Relaxed structures from a DFT study of SiI3N(CH3)2 adsorbed on Mo/Si-terminated tetragonal MoSi2(110)

They can include metastable forms and reference structures, such as a clean host or a free molecule. Learned potentials proposed many of the starting structures, and made any amorphous part.

A slab (C2H6I3Mo28NSi57), relaxed in rev-vdW-DF2 with the first 42 atoms held:
97
Lattice="12.0174 0 0 -6.0044 10.4182 0 0 0 27.5" pbc="T T F"
Si 10.746 0.245 6
Mo 8.155 0.744 6
Si 5.564 1.243 6
Si 3.021 1.733 6
Mo 0.43 2.232 6
Si 9.857 2.732 6
Si 7.314 3.222 6
Mo 4.723 3.721 6
Si 2.132 4.22 6
Si -0.411 4.71 6
Mo -3.002 5.209 6
Si 6.424 5.708 6
Si 3.881 6.198 6
Mo 1.29 6.697 6
Si -1.301 7.197 6
Si -3.844 7.686 6
Mo 5.583 8.186 6
Si 2.992 8.685 6
Si 0.449 9.175 6
Mo -2.142 9.674 6
Si -4.733 10.173 6
Mo 0 0 8.273
Si 9.426 0.499 8.273
Si 6.884 0.989 8.273
Mo 4.293 1.488 8.273
Si 1.702 1.988 8.273
Si -0.841 2.477 8.273
Mo 8.585 2.977 8.273
Si 5.994 3.476 8.273
Si 3.451 3.966 8.273
Mo 0.86 4.465 8.273
Si -1.731 4.964 8.273
Si 7.744 5.454 8.273
Mo 5.153 5.953 8.273
Si 2.562 6.452 8.273
Si 0.019 6.942 8.273
Mo -2.572 7.441 8.273
Si 6.854 7.941 8.273
Si 4.312 8.431 8.273
Mo 1.721 8.93 8.273
Si -0.871 9.429 8.273
Si -3.413 9.919 8.273
Mo 8.155 0.737 10.515
Mo 0.435 2.239 10.519
Si 9.858 2.734 10.55
Mo 4.727 3.72 10.509
Mo -3.003 5.221 10.52
Mo 1.298 6.697 10.547
Mo 5.585 8.183 10.509
Mo -2.143 9.662 10.526
Si 10.745 0.244 10.561
Si 5.566 1.24 10.56
Si 3.023 1.734 10.567
Si 7.312 3.221 10.556
Si 2.138 4.221 10.571
Si -0.406 4.723 10.583
Si 6.423 5.708 10.567
Si 3.881 6.197 10.564
Si -1.291 7.194 10.617
Si -3.846 7.687 10.57
Si 2.998 8.684 10.571
Si 0.451 9.163 10.582
Si -4.73 10.172 10.561
Mo 0.006 0.005 12.708
Mo 4.3 1.481 12.714
Mo 8.589 2.981 12.699
Mo 5.144 5.947 12.722
Si 9.418 0.533 12.803
Si 6.905 1.027 12.801
Si 1.679 1.966 12.815
Si -0.842 2.443 12.799
Si 5.974 3.477 12.821
Si 3.484 3.95 12.808
Mo 0.852 4.437 12.77
Si -1.755 4.957 12.787
Si 7.74 5.423 12.804
Si 2.522 6.457 12.815
Mo -2.604 7.438 12.786
Si 6.823 7.938 12.819
Si 4.357 8.431 12.81
Mo 1.743 8.966 12.769
Si -0.885 9.424 12.802
Si -3.393 9.948 12.817
Si 0.05 6.966 13.186
I 0.583 4.282 15.583
I -2.735 7.311 15.633
I 1.808 9.17 15.583
Si -0.067 6.915 15.787
N 0.062 6.991 17.535
H 1.784 5.747 17.651
H -1.444 8.467 17.811
C 1.289 6.555 18.202
H 2.008 7.391 18.306
C -0.531 8.095 18.288
H 0.177 8.942 18.385
H 1.044 6.186 19.213
H -0.786 7.747 19.304

A slab (C2H6I3Mo28NSi57), relaxed in rev-vdW-DF2 with the first 42 atoms held:
97
Lattice="12.0174 0 0 -6.0044 10.4182 0 0 0 27.5" pbc="T T F"
Si 10.746 0.245 6
Mo 8.155 0.744 6
Si 5.564 1.243 6
Si 3.021 1.733 6
Mo 0.43 2.232 6
Si 9.857 2.732 6
Si 7.314 3.222 6
Mo 4.723 3.721 6
Si 2.132 4.22 6
Si -0.411 4.71 6
Mo -3.002 5.209 6
Si 6.424 5.708 6
Si 3.881 6.198 6
Mo 1.29 6.697 6
Si -1.301 7.197 6
Si -3.844 7.686 6
Mo 5.583 8.186 6
Si 2.992 8.685 6
Si 0.449 9.175 6
Mo -2.142 9.674 6
Si -4.733 10.173 6
Mo 0 0 8.273
Si 9.426 0.499 8.273
Si 6.884 0.989 8.273
Mo 4.293 1.488 8.273
Si 1.702 1.988 8.273
Si -0.841 2.477 8.273
Mo 8.585 2.977 8.273
Si 5.994 3.476 8.273
Si 3.451 3.966 8.273
Mo 0.86 4.465 8.273
Si -1.731 4.964 8.273
Si 7.744 5.454 8.273
Mo 5.153 5.953 8.273
Si 2.562 6.452 8.273
Si 0.019 6.942 8.273
Mo -2.572 7.441 8.273
Si 6.854 7.941 8.273
Si 4.312 8.431 8.273
Mo 1.721 8.93 8.273
Si -0.871 9.429 8.273
Si -3.413 9.919 8.273
Mo 8.148 0.747 10.548
Mo 0.429 2.218 10.526
Mo 4.716 3.72 10.507
Mo 9.011 5.204 10.514
Mo 1.29 6.706 10.52
Mo 5.585 8.196 10.519
Mo -2.143 9.676 10.511
Si 10.736 0.247 10.617
Si 5.564 1.244 10.565
Si 3.021 1.731 10.569
Si 9.853 2.72 10.583
Si 7.307 3.223 10.569
Si 2.131 4.218 10.559
Si -0.413 4.707 10.554
Si 6.423 5.707 10.561
Si 3.88 6.201 10.556
Si -1.297 7.197 10.564
Si -3.844 7.688 10.557
Si 2.989 8.699 10.582
Si 0.443 9.177 10.573
Si -4.731 10.172 10.57
Mo 4.3 1.493 12.724
Mo 0.854 4.458 12.704
Mo 5.147 5.959 12.709
Mo -2.575 7.437 12.707
Si 6.922 0.98 12.816
Si 1.698 2.012 12.816
Si -0.825 2.475 12.802
Mo 8.578 3.016 12.763
Si 5.959 3.488 12.8
Si 3.472 3.962 12.82
Si -1.737 4.997 12.804
Si 7.763 5.486 12.805
Si 2.543 6.407 12.799
Si 0.036 6.913 12.817
Si 6.839 7.904 12.803
Si 4.328 8.424 12.786
Mo 1.718 8.898 12.773
Si -0.911 9.427 12.817
Si -3.383 9.918 12.818
Mo -5.975 10.406 12.786
Si 9.402 0.522 13.184
I 8.609 3.226 15.574
I 1.922 8.635 15.585
I 6.115 10.235 15.636
Si 9.496 0.428 15.784
N 9.395 0.553 17.53
H 7.333 0.037 17.635
H -0.677 1.362 17.818
C 8.09 0.603 18.19
C 10.351 1.357 18.289
H 7.731 1.647 18.29
H 10.01 2.406 18.383
H 8.174 0.17 19.201
H 10.453 0.939 19.305

A slab (C2H6I3Mo28NSi57), relaxed in rev-vdW-DF2 with the first 42 atoms held:
97
Lattice="12.0174 0 0 -6.0044 10.4182 0 0 0 27.5" pbc="T T F"
Si 10.746 0.245 6
Mo 8.155 0.744 6
Si 5.564 1.243 6
Si 3.021 1.733 6
Mo 0.43 2.232 6
Si 9.857 2.732 6
Si 7.314 3.222 6
Mo 4.723 3.721 6
Si 2.132 4.22 6
Si -0.411 4.71 6
Mo -3.002 5.209 6
Si 6.424 5.708 6
Si 3.881 6.198 6
Mo 1.29 6.697 6
Si -1.301 7.197 6
Si -3.844 7.686 6
Mo 5.583 8.186 6
Si 2.992 8.685 6
Si 0.449 9.175 6
Mo -2.142 9.674 6
Si -4.733 10.173 6
Mo 0 0 8.273
Si 9.426 0.499 8.273
Si 6.884 0.989 8.273
Mo 4.293 1.488 8.273
Si 1.702 1.988 8.273
Si -0.841 2.477 8.273
Mo 8.585 2.977 8.273
Si 5.994 3.476 8.273
Si 3.451 3.966 8.273
Mo 0.86 4.465 8.273
Si -1.731 4.964 8.273
Si 7.744 5.454 8.273
Mo 5.153 5.953 8.273
Si 2.562 6.452 8.273
Si 0.019 6.942 8.273
Mo -2.572 7.441 8.273
Si 6.854 7.941 8.273
Si 4.312 8.431 8.273
Mo 1.721 8.93 8.273
Si -0.871 9.429 8.273
Si -3.413 9.919 8.273
Mo 0.429 2.232 10.511
Mo 4.721 3.713 10.513
Mo 9.018 5.194 10.528
Mo 1.292 6.702 10.516
Mo 5.592 8.186 10.505
Mo -2.141 9.686 10.522
Si 10.749 0.244 10.556
Mo 8.152 0.75 10.56
Si 5.565 1.243 10.596
Si 3.011 1.736 10.566
Si 9.852 2.733 10.589
Si 7.325 3.212 10.594
Si 2.134 4.219 10.555
Si -0.415 4.712 10.568
Si 6.428 5.706 10.555
Si 3.883 6.2 10.562
Si -1.297 7.197 10.56
Si -3.841 7.689 10.562
Si 2.996 8.678 10.572
Si 0.443 9.18 10.574
Si -4.729 10.174 10.566
Mo 0.868 4.466 12.705
Mo 5.161 5.945 12.707
Mo -2.563 7.45 12.706
Mo 6.011 10.415 12.712
Si 9.432 0.498 12.788
Mo 4.264 1.497 12.766
Si 1.668 1.982 12.828
Si -0.79 2.478 12.812
Si 5.971 3.49 12.771
Si 3.467 4.008 12.797
Si -1.755 4.984 12.837
Si 7.768 5.487 12.797
Si 2.542 6.426 12.812
Si 0.04 6.917 12.822
Si 6.838 7.945 12.822
Si 4.359 8.415 12.802
Mo 1.74 8.891 12.756
Si -0.89 9.425 12.812
Si -3.397 9.907 12.822
Mo 8.578 2.995 12.854
Si 6.862 0.951 13.031
N 8.43 2.874 15.234
Si 7.261 1.406 15.446
H 10.19 1.682 15.493
H 6.878 4.329 15.485
I 2.202 9.157 15.527
I 4.462 1.888 15.56
H -1.583 3.451 15.633
H 8.549 4.951 15.658
C 9.755 2.617 15.871
C 7.88 4.104 15.877
H 9.648 2.543 16.966
H 7.813 3.97 16.969
I 7.201 1.316 18.068

A slab (C2H6I3Mo28NSi57), relaxed in rev-vdW-DF2 with the first 42 atoms held:
97
Lattice="12.0174 0 0 -6.0044 10.4182 0 0 0 27.5" pbc="T T F"
Si 10.746 0.245 6
Mo 8.155 0.744 6
Si 5.564 1.243 6
Si 3.021 1.733 6
Mo 0.43 2.232 6
Si 9.857 2.732 6
Si 7.314 3.222 6
Mo 4.723 3.721 6
Si 2.132 4.22 6
Si -0.411 4.71 6
Mo -3.002 5.209 6
Si 6.424 5.708 6
Si 3.881 6.198 6
Mo 1.29 6.697 6
Si -1.301 7.197 6
Si -3.844 7.686 6
Mo 5.583 8.186 6
Si 2.992 8.685 6
Si 0.449 9.175 6
Mo -2.142 9.674 6
Si -4.733 10.173 6
Mo 0 0 8.273
Si 9.426 0.499 8.273
Si 6.884 0.989 8.273
Mo 4.293 1.488 8.273
Si 1.702 1.988 8.273
Si -0.841 2.477 8.273
Mo 8.585 2.977 8.273
Si 5.994 3.476 8.273
Si 3.451 3.966 8.273
Mo 0.86 4.465 8.273
Si -1.731 4.964 8.273
Si 7.744 5.454 8.273
Mo 5.153 5.953 8.273
Si 2.562 6.452 8.273
Si 0.019 6.942 8.273
Mo -2.572 7.441 8.273
Si 6.854 7.941 8.273
Si 4.312 8.431 8.273
Mo 1.721 8.93 8.273
Si -0.871 9.429 8.273
Si -3.413 9.919 8.273
Mo 8.154 0.733 10.523
Mo 0.43 2.223 10.519
Mo 4.728 3.729 10.52
Mo -2.996 5.208 10.508
Mo 1.291 6.71 10.521
Mo 5.589 8.185 10.548
Mo -2.14 9.672 10.508
Si 10.747 0.233 10.582
Si 5.566 1.243 10.56
Si 3.021 1.733 10.562
Si 9.86 2.727 10.561
Si 7.316 3.222 10.566
Si 2.134 4.223 10.553
Si -0.411 4.709 10.557
Si 6.431 5.709 10.571
Si 3.885 6.211 10.581
Si -1.301 7.197 10.566
Si -3.842 7.684 10.562
Si 3.002 8.682 10.617
Si 0.447 9.176 10.569
Si -4.728 10.172 10.574
Mo 4.298 1.494 12.708
Mo 8.593 2.967 12.713
Mo 0.866 4.471 12.702
Mo -2.579 7.434 12.72
Mo 0.021 0.027 12.776
Si 9.411 0.493 12.801
Si 6.903 1.022 12.81
Si 1.69 2.018 12.807
Si -0.817 2.514 12.811
Si 5.974 3.455 12.813
Si 3.456 3.938 12.806
Si -1.749 4.964 12.82
Si 7.78 5.436 12.804
Mo 5.155 5.929 12.767
Si 2.541 6.451 12.796
Si 0.018 6.911 12.806
Si 6.824 7.945 12.803
Mo 1.682 8.934 12.783
Si -0.906 9.428 12.815
Si -3.364 9.92 12.812
Si 4.325 8.439 13.173
I 0.141 0.123 15.588
I 5.118 5.819 15.595
I 1.481 8.91 15.606
Si 4.301 8.379 15.825
H 9.547 0.065 17.395
N 4.264 8.491 17.559
H 4.987 6.587 18.148
C 3.821 9.748 18.16
C 4.628 7.526 18.581
H 2.941 9.575 18.805
H 4.626 10.186 18.778
H 3.759 7.297 19.226
H 5.431 7.931 19.224

A slab (C2H6I3Mo28NSi57), relaxed in rev-vdW-DF2 with the first 42 atoms held:
97
Lattice="12.0174 0 0 -6.0044 10.4182 0 0 0 27.5" pbc="T T F"
Si 10.746 0.245 6
Mo 8.155 0.744 6
Si 5.564 1.243 6
Si 3.021 1.733 6
Mo 0.43 2.232 6
Si 9.857 2.732 6
Si 7.314 3.222 6
Mo 4.723 3.721 6
Si 2.132 4.22 6
Si -0.411 4.71 6
Mo -3.002 5.209 6
Si 6.424 5.708 6
Si 3.881 6.198 6
Mo 1.29 6.697 6
Si -1.301 7.197 6
Si -3.844 7.686 6
Mo 5.583 8.186 6
Si 2.992 8.685 6
Si 0.449 9.175 6
Mo -2.142 9.674 6
Si -4.733 10.173 6
Mo 0 0 8.273
Si 9.426 0.499 8.273
Si 6.884 0.989 8.273
Mo 4.293 1.488 8.273
Si 1.702 1.988 8.273
Si -0.841 2.477 8.273
Mo 8.585 2.977 8.273
Si 5.994 3.476 8.273
Si 3.451 3.966 8.273
Mo 0.86 4.465 8.273
Si -1.731 4.964 8.273
Si 7.744 5.454 8.273
Mo 5.153 5.953 8.273
Si 2.562 6.452 8.273
Si 0.019 6.942 8.273
Mo -2.572 7.441 8.273
Si 6.854 7.941 8.273
Si 4.312 8.431 8.273
Mo 1.721 8.93 8.273
Si -0.871 9.429 8.273
Si -3.413 9.919 8.273
Mo 8.16 0.744 10.509
Mo 0.429 2.244 10.52
Mo 4.73 3.72 10.547
Mo -3 5.207 10.509
Mo 1.289 6.685 10.526
Mo 5.583 8.178 10.515
Mo -2.137 9.681 10.519
Si -4.731 10.176 10.55
Si 10.744 0.244 10.556
Si 5.571 1.244 10.572
Si 3.027 1.747 10.583
Si 9.855 2.732 10.567
Si 7.313 3.221 10.564
Si 2.142 4.217 10.617
Si -0.413 4.71 10.57
Si 6.431 5.708 10.571
Si 3.883 6.186 10.582
Si -1.298 7.196 10.561
Si -3.844 7.686 10.561
Si 2.994 8.682 10.56
Si 0.451 9.175 10.567
Mo 0.004 0.005 12.699
Mo 8.576 2.97 12.722
Mo -2.566 7.446 12.708
Mo 1.728 8.923 12.714
Si 9.407 0.5 12.821
Si 6.916 0.973 12.808
Mo 4.284 1.461 12.77
Si 1.678 1.98 12.787
Si -0.845 2.446 12.804
Si 5.954 3.48 12.814
Mo 0.828 4.462 12.786
Si -1.763 4.961 12.818
Si 7.789 5.455 12.81
Mo 5.175 5.989 12.769
Si 2.547 6.447 12.802
Si 0.039 6.971 12.816
Si 6.846 7.975 12.803
Si 4.333 8.469 12.802
Si -0.893 9.408 12.815
Si -3.413 9.885 12.799
Si 3.482 3.99 13.186
I 4.018 1.308 15.584
I 0.697 4.335 15.632
I 5.244 6.191 15.583
Si 3.365 3.94 15.787
N 3.492 4.018 17.535
H 5.214 2.774 17.654
H 1.986 5.494 17.809
C 4.718 3.582 18.204
H 5.437 4.418 18.309
C 2.899 5.122 18.287
H 3.606 5.969 18.383
H 4.472 3.213 19.214
H 2.643 4.775 19.302
